Relaxed structures from a DFT study of PCl3 adsorbed on bare NiSi(010), in the setting Pnma, whose b is the shortest axis

They can include metastable forms and reference structures, such as a clean host or a free molecule. Learned potentials proposed many of the starting structures, and made any amorphous part.

A slab (Cl3Ni40PSi40), relaxed in r2SCAN+rVV10 with the first 32 atoms held:
84
Lattice="10.1792 0 0 0 11.0949 0 0 0 28" pbc="T T F"
Si 4.181 0.468 5
Si 9.271 0.468 5
Si 1.636 2.305 5
Si 6.726 2.305 5
Ni 5.048 3.819 5
Ni 10.138 3.819 5
Ni 2.503 4.502 5
Ni 7.593 4.502 5
Si 4.181 6.016 5
Si 9.271 6.016 5
Si 1.636 7.853 5
Si 6.726 7.853 5
Ni 5.048 9.367 5
Ni 10.138 9.367 5
Ni 2.503 10.049 5
Ni 7.593 10.049 5
Ni 2.586 1.046 6.674
Ni 7.676 1.046 6.674
Ni 0.041 1.728 6.674
Ni 5.131 1.728 6.674
Si 3.453 3.242 6.674
Si 8.543 3.242 6.674
Si 0.908 5.079 6.674
Si 5.998 5.079 6.674
Ni 2.586 6.593 6.674
Ni 7.676 6.593 6.674
Ni 0.041 7.276 6.674
Ni 5.131 7.276 6.674
Si 3.453 8.79 6.674
Si 8.543 8.79 6.674
Si 0.908 10.627 6.674
Si 5.998 10.627 6.674
Si 9.254 5.846 8.193
Si 4.191 5.851 8.196
Si 1.639 8.025 8.187
Si 6.715 8.022 8.198
Ni 2.489 10.14 8.347
Si 4.169 0.56 8.403
Si 9.281 0.57 8.434
Si 1.631 2.215 8.406
Si 6.712 2.208 8.406
Ni 5.031 3.729 8.366
Ni 10.127 3.722 8.359
Ni 2.476 4.408 8.36
Ni 7.551 4.389 8.401
Ni 5.005 9.474 8.386
Ni 10.108 9.463 8.356
Ni 7.58 10.15 8.38
Ni 2.586 6.614 9.601
Ni 7.649 6.605 9.638
Ni 0.04 7.25 9.612
Ni 5.106 7.277 9.643
Si 0.879 5.154 9.907
Si 8.51 8.692 9.901
Si 5.914 5.157 9.973
Si 3.377 8.737 9.971
Ni 2.586 1.101 10.171
Ni 7.657 1.085 10.212
Ni 5.099 1.677 10.201
Si 3.47 3.32 10.174
Si 8.691 3.306 10.17
Si 1.017 10.517 10.161
Si 6.015 10.576 10.177
Ni 0.062 1.643 10.295
Si 6.702 2.79 11.458
Ni 2.451 4.943 11.497
Ni 7.612 4.897 11.454
Ni 10.097 8.901 11.487
Ni 5.013 8.995 11.516
Si 4.25 6.423 11.575
Si 9.378 6.397 11.583
Si 1.708 7.398 11.559
Si 6.799 7.482 11.586
Ni 7.526 9.697 11.587
Si 9.24 11.089 11.558
Si 4.108 0.088 11.704
Ni 4.952 4.167 11.725
Ni 10.134 4.176 11.651
Si 1.656 2.669 11.752
Ni 2.408 9.655 11.756
P 2.924 1.543 13.441
Cl 1.624 10.644 13.613
Cl 4.434 3.298 13.761
Cl 2.321 1.918 15.396

A slab (Cl3Ni40PSi40), relaxed in r2SCAN+rVV10 with the first 32 atoms held:
84
Lattice="10.1792 0 0 0 11.0949 0 0 0 28" pbc="T T F"
Si 4.181 0.468 5
Si 9.271 0.468 5
Si 1.636 2.305 5
Si 6.726 2.305 5
Ni 5.048 3.819 5
Ni 10.138 3.819 5
Ni 2.503 4.502 5
Ni 7.593 4.502 5
Si 4.181 6.016 5
Si 9.271 6.016 5
Si 1.636 7.853 5
Si 6.726 7.853 5
Ni 5.048 9.367 5
Ni 10.138 9.367 5
Ni 2.503 10.049 5
Ni 7.593 10.049 5
Ni 2.586 1.046 6.674
Ni 7.676 1.046 6.674
Ni 0.041 1.728 6.674
Ni 5.131 1.728 6.674
Si 3.453 3.242 6.674
Si 8.543 3.242 6.674
Si 0.908 5.079 6.674
Si 5.998 5.079 6.674
Ni 2.586 6.593 6.674
Ni 7.676 6.593 6.674
Ni 0.041 7.276 6.674
Ni 5.131 7.276 6.674
Si 3.453 8.79 6.674
Si 8.543 8.79 6.674
Si 0.908 10.627 6.674
Si 5.998 10.627 6.674
Si 9.254 5.846 8.193
Si 4.191 5.851 8.196
Si 1.639 8.025 8.187
Si 6.715 8.022 8.198
Ni 2.489 10.14 8.347
Si 4.169 0.559 8.403
Si 9.281 0.57 8.434
Si 1.631 2.215 8.406
Si 6.712 2.208 8.406
Ni 5.031 3.728 8.366
Ni 10.127 3.722 8.359
Ni 2.476 4.407 8.36
Ni 7.551 4.389 8.401
Ni 5.005 9.474 8.386
Ni 10.108 9.463 8.356
Ni 7.58 10.15 8.38
Ni 2.586 6.614 9.601
Ni 7.649 6.605 9.638
Ni 0.04 7.249 9.612
Ni 5.106 7.277 9.642
Si 0.879 5.154 9.907
Si 8.51 8.692 9.901
Si 5.914 5.157 9.973
Si 3.377 8.736 9.971
Ni 2.586 1.101 10.172
Ni 7.658 1.085 10.212
Ni 5.099 1.677 10.201
Si 3.469 3.32 10.174
Si 8.691 3.306 10.17
Si 1.017 10.517 10.161
Si 6.015 10.575 10.177
Ni 0.061 1.642 10.295
Si 6.702 2.79 11.457
Ni 2.451 4.942 11.497
Ni 7.612 4.896 11.454
Ni 10.097 8.9 11.487
Ni 5.013 8.995 11.515
Si 4.25 6.423 11.574
Si 9.377 6.397 11.584
Si 1.708 7.397 11.559
Si 6.799 7.482 11.585
Ni 7.526 9.697 11.587
Si 9.241 11.089 11.559
Si 4.108 0.087 11.704
Ni 4.951 4.166 11.723
Ni 10.134 4.176 11.652
Si 1.655 2.668 11.753
Ni 2.408 9.653 11.757
P 2.925 1.539 13.44
Cl 1.621 10.64 13.614
Cl 4.43 3.296 13.758
Cl 2.329 1.906 15.399

A slab (Cl3Ni40PSi40), relaxed in r2SCAN+rVV10 with the first 32 atoms held:
84
Lattice="10.1792 0 0 0 11.0949 0 0 0 28" pbc="T T F"
Si 4.181 0.468 5
Si 9.271 0.468 5
Si 1.636 2.305 5
Si 6.726 2.305 5
Ni 5.048 3.819 5
Ni 10.138 3.819 5
Ni 2.503 4.502 5
Ni 7.593 4.502 5
Si 4.181 6.016 5
Si 9.271 6.016 5
Si 1.636 7.853 5
Si 6.726 7.853 5
Ni 5.048 9.367 5
Ni 10.138 9.367 5
Ni 2.503 10.049 5
Ni 7.593 10.049 5
Ni 2.586 1.046 6.674
Ni 7.676 1.046 6.674
Ni 0.041 1.728 6.674
Ni 5.131 1.728 6.674
Si 3.453 3.242 6.674
Si 8.543 3.242 6.674
Si 0.908 5.079 6.674
Si 5.998 5.079 6.674
Ni 2.586 6.593 6.674
Ni 7.676 6.593 6.674
Ni 0.041 7.276 6.674
Ni 5.131 7.276 6.674
Si 3.453 8.79 6.674
Si 8.543 8.79 6.674
Si 0.908 10.627 6.674
Si 5.998 10.627 6.674
Si 4.167 5.825 8.181
Si 9.267 5.824 8.177
Si 1.635 8.037 8.174
Si 6.719 8.043 8.181
Si 4.167 0.571 8.405
Si 9.261 0.577 8.424
Si 1.626 2.189 8.428
Si 6.725 2.202 8.415
Ni 5.031 3.714 8.375
Ni 10.12 3.709 8.359
Ni 2.455 4.378 8.392
Ni 7.563 4.385 8.383
Ni 5.01 9.489 8.389
Ni 10.101 9.474 8.354
Ni 2.486 10.155 8.373
Ni 7.569 10.162 8.389
Ni 2.559 6.607 9.584
Ni 7.669 6.614 9.585
Ni 0.031 7.253 9.569
Ni 5.12 7.255 9.582
Si 0.834 5.146 9.945
Si 5.961 5.178 9.899
Si 3.408 8.689 9.904
Si 8.509 8.701 9.896
Ni 0.025 1.651 10.25
Ni 5.102 1.691 10.186
Si 3.471 3.294 10.196
Si 8.704 3.368 10.226
Si 0.979 10.536 10.17
Si 6.008 10.584 10.216
Ni 2.574 1.083 10.251
Ni 7.643 1.115 10.253
Si 6.686 2.82 11.514
Ni 2.473 4.948 11.473
Ni 7.569 4.981 11.483
Ni 4.997 8.915 11.478
Ni 10.115 8.896 11.474
Ni 4.97 4.216 11.596
Si 4.251 6.444 11.563
Si 9.336 6.502 11.553
Si 1.73 7.406 11.583
Si 6.788 7.439 11.556
Ni 2.436 9.641 11.619
Ni 7.521 9.663 11.599
Si 9.228 11.08 11.564
Si 4.123 0.054 11.715
Si 1.59 2.709 11.666
Ni 10.09 4.297 11.777
Cl 4.494 0.809 13.649
P 1.641 2.404 13.957
Cl 9.949 3.48 14.021
Cl 0.894 0.472 14.166

A slab (Cl3Ni40PSi40), relaxed in rev-vdW-DF2 with the first 32 atoms held:
84
Lattice="10.2708 0 0 0 11.1947 0 0 0 28.252" pbc="T T F"
Si 4.219 0.472 5.045
Si 9.354 0.472 5.045
Si 1.651 2.326 5.045
Si 6.787 2.326 5.045
Ni 5.093 3.853 5.045
Ni 10.229 3.853 5.045
Ni 2.526 4.543 5.045
Ni 7.661 4.543 5.045
Si 4.219 6.07 5.045
Si 9.354 6.07 5.045
Si 1.651 7.924 5.045
Si 6.787 7.924 5.045
Ni 5.093 9.451 5.045
Ni 10.229 9.451 5.045
Ni 2.526 10.139 5.045
Ni 7.661 10.139 5.045
Ni 2.609 1.055 6.734
Ni 7.745 1.055 6.734
Ni 0.041 1.744 6.734
Ni 5.177 1.744 6.734
Si 3.484 3.271 6.734
Si 8.62 3.271 6.734
Si 0.916 5.125 6.734
Si 6.052 5.125 6.734
Ni 2.609 6.652 6.734
Ni 7.745 6.652 6.734
Ni 0.041 7.341 6.734
Ni 5.177 7.341 6.734
Si 3.484 8.869 6.734
Si 8.62 8.869 6.734
Si 0.916 10.723 6.734
Si 6.052 10.723 6.734
Si 4.222 5.925 8.285
Si 9.322 5.927 8.284
Si 1.64 8.076 8.273
Si 6.768 8.066 8.292
Ni 5.074 3.773 8.43
Ni 10.213 3.769 8.424
Ni 2.5 4.451 8.429
Ni 10.199 9.542 8.421
Ni 2.508 10.22 8.416
Ni 7.648 10.228 8.44
Si 4.193 0.561 8.474
Si 9.351 0.569 8.502
Si 1.628 2.239 8.475
Si 6.758 2.235 8.477
Ni 7.619 4.441 8.462
Ni 5.051 9.55 8.452
Ni 2.606 6.676 9.716
Ni 0.036 7.314 9.74
Ni 7.716 6.671 9.787
Ni 5.152 7.337 9.774
Si 0.894 5.191 9.986
Si 8.598 8.791 9.991
Si 5.986 5.181 10.061
Si 3.42 8.824 10.055
Ni 2.605 1.11 10.246
Si 3.51 3.349 10.25
Si 8.749 3.323 10.229
Si 1.015 10.618 10.233
Si 6.079 10.674 10.237
Ni 7.729 1.091 10.28
Ni 5.147 1.694 10.277
Ni 0.059 1.661 10.369
Si 6.773 2.749 11.614
Ni 7.681 4.872 11.565
Ni 2.469 4.959 11.596
Ni 10.188 9.028 11.597
Ni 5.059 9.131 11.617
Si 9.33 0.043 11.695
Ni 10.221 4.175 11.726
Si 4.296 6.416 11.694
Si 9.453 6.396 11.704
Si 1.719 7.505 11.674
Si 6.859 7.625 11.718
Ni 7.603 9.834 11.679
Si 4.147 0.113 11.79
Si 1.665 2.679 11.834
Ni 5.009 4.163 11.816
Ni 2.434 9.768 11.844
P 2.92 1.57 13.549
Cl 1.601 10.753 13.703
Cl 4.458 3.323 13.874
Cl 2.224 2.009 15.484

A slab (Cl3Ni40PSi40), relaxed in vdW-DF2 with the first 32 atoms held:
84
Lattice="10.5823 0 0 0 11.5342 0 0 0 29.1088" pbc="T T F"
Si 4.347 0.486 5.198
Si 9.638 0.486 5.198
Si 1.701 2.396 5.198
Si 6.992 2.396 5.198
Ni 5.248 3.97 5.198
Ni 10.54 3.97 5.198
Ni 2.602 4.68 5.198
Ni 7.894 4.68 5.198
Si 4.347 6.254 5.198
Si 9.638 6.254 5.198
Si 1.701 8.164 5.198
Si 6.992 8.164 5.198
Ni 5.248 9.738 5.198
Ni 10.54 9.738 5.198
Ni 2.602 10.447 5.198
Ni 7.894 10.447 5.198
Ni 2.688 1.087 6.938
Ni 7.98 1.087 6.938
Ni 0.043 1.796 6.938
Ni 5.334 1.796 6.938
Si 3.59 3.37 6.938
Si 8.881 3.37 6.938
Si 0.944 5.28 6.938
Si 6.236 5.28 6.938
Ni 2.688 6.854 6.938
Ni 7.98 6.854 6.938
Ni 0.043 7.564 6.938
Ni 5.334 7.564 6.938
Si 3.59 9.138 6.938
Si 8.881 9.138 6.938
Si 0.944 11.048 6.938
Si 6.236 11.048 6.938
Si 6.946 2.405 8.638
Si 4.348 6.187 8.609
Si 9.583 6.235 8.632
Si 1.651 8.239 8.581
Si 6.964 8.215 8.625
Si 4.303 0.484 8.659
Si 9.639 0.493 8.696
Si 1.653 2.389 8.66
Ni 5.255 3.98 8.656
Ni 10.534 3.983 8.652
Ni 2.61 4.611 8.685
Ni 7.891 4.629 8.682
Ni 5.243 9.785 8.668
Ni 10.534 9.79 8.658
Ni 2.599 10.441 8.655
Ni 7.912 10.438 8.681
Ni 2.662 6.889 10.148
Si 0.911 5.368 10.305
Ni 7.947 6.922 10.341
Ni 5.302 7.527 10.306
Ni 0.007 7.553 10.332
Ni 2.67 1.133 10.42
Ni 7.938 1.132 10.352
Ni 5.299 1.727 10.428
Si 8.943 3.301 10.42
Si 6.235 5.332 10.4
Si 3.567 9.092 10.393
Si 8.926 9.125 10.418
Si 1.015 11.021 10.446
Si 6.258 11.062 10.412
Si 3.632 3.326 10.452
Ni 0.065 1.693 10.561
Ni 2.55 4.807 11.777
Ni 10.527 4.076 11.899
Ni 7.901 4.697 11.879
Ni 5.236 9.671 11.912
Si 4.318 0.239 12.034
Si 6.974 2.575 12.012
Ni 5.205 4.082 12.006
Si 4.304 6.272 12.034
Si 1.738 8.01 12.012
Ni 10.552 9.679 12.038
Ni 7.849 10.386 11.95
Si 9.53 0.344 12.075
Si 1.727 2.618 12.127
Si 9.64 6.21 12.079
Si 7.005 8.217 12.085
Ni 2.571 10.241 12.119
Cl 1.149 10.556 14.03
P 2.478 1.888 14.304
Cl 4.156 3.324 14.518
Cl 0.939 2.913 15.389

A slab (Cl3Ni40PSi40), relaxed in rev-vdW-DF2 with the first 32 atoms held:
84
Lattice="10.2708 0 0 0 11.1947 0 0 0 28.252" pbc="T T F"
Si 4.219 0.472 5.045
Si 9.354 0.472 5.045
Si 1.651 2.326 5.045
Si 6.787 2.326 5.045
Ni 5.093 3.853 5.045
Ni 10.229 3.853 5.045
Ni 2.526 4.543 5.045
Ni 7.661 4.543 5.045
Si 4.219 6.07 5.045
Si 9.354 6.07 5.045
Si 1.651 7.924 5.045
Si 6.787 7.924 5.045
Ni 5.093 9.451 5.045
Ni 10.229 9.451 5.045
Ni 2.526 10.139 5.045
Ni 7.661 10.139 5.045
Ni 2.609 1.055 6.734
Ni 7.745 1.055 6.734
Ni 0.041 1.744 6.734
Ni 5.177 1.744 6.734
Si 3.484 3.271 6.734
Si 8.62 3.271 6.734
Si 0.916 5.125 6.734
Si 6.052 5.125 6.734
Ni 2.609 6.652 6.734
Ni 7.745 6.652 6.734
Ni 0.041 7.341 6.734
Ni 5.177 7.341 6.734
Si 3.484 8.869 6.734
Si 8.62 8.869 6.734
Si 0.916 10.723 6.734
Si 6.052 10.723 6.734
Si 4.198 5.941 8.297
Si 9.347 5.948 8.301
Si 1.627 8.054 8.304
Si 6.779 8.056 8.295
Ni 5.068 3.776 8.449
Ni 10.21 3.78 8.45
Ni 7.629 4.463 8.427
Ni 5.067 9.531 8.421
Ni 2.518 10.218 8.414
Ni 7.646 10.211 8.418
Si 4.221 0.556 8.483
Si 9.341 0.554 8.472
Si 6.748 2.248 8.461
Si 1.631 2.255 8.459
Ni 2.497 4.452 8.454
Ni 10.192 9.546 8.468
Ni 2.604 6.684 9.802
Ni 7.741 6.676 9.785
Ni 0.015 7.34 9.825
Ni 5.171 7.323 9.78
Si 0.895 5.206 10.012
Si 6.031 5.193 10.008
Si 3.46 8.806 10.002
Si 8.549 8.827 10.063
Ni 2.612 1.1 10.224
Ni 7.72 1.074 10.198
Si 8.621 3.287 10.208
Si 6.138 10.613 10.227
Si 1 10.689 10.212
Ni 0.043 1.707 10.279
Ni 5.167 1.664 10.341
Si 3.528 3.3 10.258
Ni 10.158 4.092 11.646
Ni 2.494 4.864 11.579
Ni 7.636 4.877 11.593
Ni 5.056 9.072 11.609
Ni 10.203 9.193 11.582
Si 4.184 0.048 11.687
Si 9.331 0.143 11.704
Ni 5.057 4.141 11.703
Si 9.463 6.31 11.736
Si 4.296 6.353 11.703
Si 1.683 7.619 11.721
Si 6.854 7.57 11.713
Ni 2.466 9.821 11.707
Si 1.622 2.646 11.803
Si 6.778 2.67 11.783
Ni 7.58 9.826 11.834
P 8.143 1.446 13.236
Cl 1.984 1.878 13.739
Cl 6.989 10.963 13.96
Cl 8.631 2.408 15.024

A slab (Cl3Ni40PSi40), relaxed in vdW-DF2 with the first 32 atoms held:
84
Lattice="10.5823 0 0 0 11.5342 0 0 0 29.1088" pbc="T T F"
Si 4.347 0.486 5.198
Si 9.638 0.486 5.198
Si 1.701 2.396 5.198
Si 6.992 2.396 5.198
Ni 5.248 3.97 5.198
Ni 10.54 3.97 5.198
Ni 2.602 4.68 5.198
Ni 7.894 4.68 5.198
Si 4.347 6.254 5.198
Si 9.638 6.254 5.198
Si 1.701 8.164 5.198
Si 6.992 8.164 5.198
Ni 5.248 9.738 5.198
Ni 10.54 9.738 5.198
Ni 2.602 10.447 5.198
Ni 7.894 10.447 5.198
Ni 2.688 1.087 6.938
Ni 7.98 1.087 6.938
Ni 0.043 1.796 6.938
Ni 5.334 1.796 6.938
Si 3.59 3.37 6.938
Si 8.881 3.37 6.938
Si 0.944 5.28 6.938
Si 6.236 5.28 6.938
Ni 2.688 6.854 6.938
Ni 7.98 6.854 6.938
Ni 0.043 7.564 6.938
Ni 5.334 7.564 6.938
Si 3.59 9.138 6.938
Si 8.881 9.138 6.938
Si 0.944 11.048 6.938
Si 6.236 11.048 6.938
Si 4.299 6.208 8.618
Si 9.605 6.208 8.62
Si 1.672 8.218 8.621
Si 6.957 8.22 8.609
Ni 2.613 10.449 8.642
Si 4.329 0.495 8.672
Si 9.621 0.499 8.68
Si 1.667 2.392 8.663
Si 6.955 2.387 8.655
Ni 5.253 3.972 8.662
Ni 10.547 3.976 8.677
Ni 2.602 4.622 8.697
Ni 7.893 4.624 8.681
Ni 5.243 9.784 8.655
Ni 10.544 9.799 8.699
Ni 7.902 10.447 8.653
Si 0.936 5.38 10.346
Si 6.21 5.363 10.333
Ni 2.655 6.92 10.325
Ni 7.943 6.902 10.275
Ni 5.289 7.529 10.283
Ni 0.006 7.551 10.302
Si 3.583 9.086 10.349
Si 8.858 9.072 10.35
Ni 2.685 1.149 10.43
Ni 7.948 1.118 10.404
Si 3.643 3.308 10.431
Si 8.898 3.284 10.414
Si 1.023 11.087 10.416
Si 6.278 11.052 10.402
Ni 0.041 1.726 10.515
Ni 5.323 1.712 10.496
Ni 2.576 4.722 11.812
Ni 7.875 4.752 11.791
Ni 5.224 4.077 11.924
Ni 10.491 4.076 11.87
Ni 5.232 9.666 11.876
Ni 10.5 9.728 11.865
Ni 2.576 10.337 11.941
Ni 7.84 10.311 11.935
Si 4.33 0.245 12.044
Si 9.569 0.304 12.063
Si 1.657 2.596 12.115
Si 6.982 2.62 12.081
Si 4.328 6.212 12.053
Si 9.622 6.226 12.051
Si 1.656 8.212 12.075
Si 6.97 8.151 12.061
P 8.353 1.58 13.703
Cl 1.923 1.818 14.102
Cl 7.247 0.128 14.805
Cl 8.987 2.897 15.269
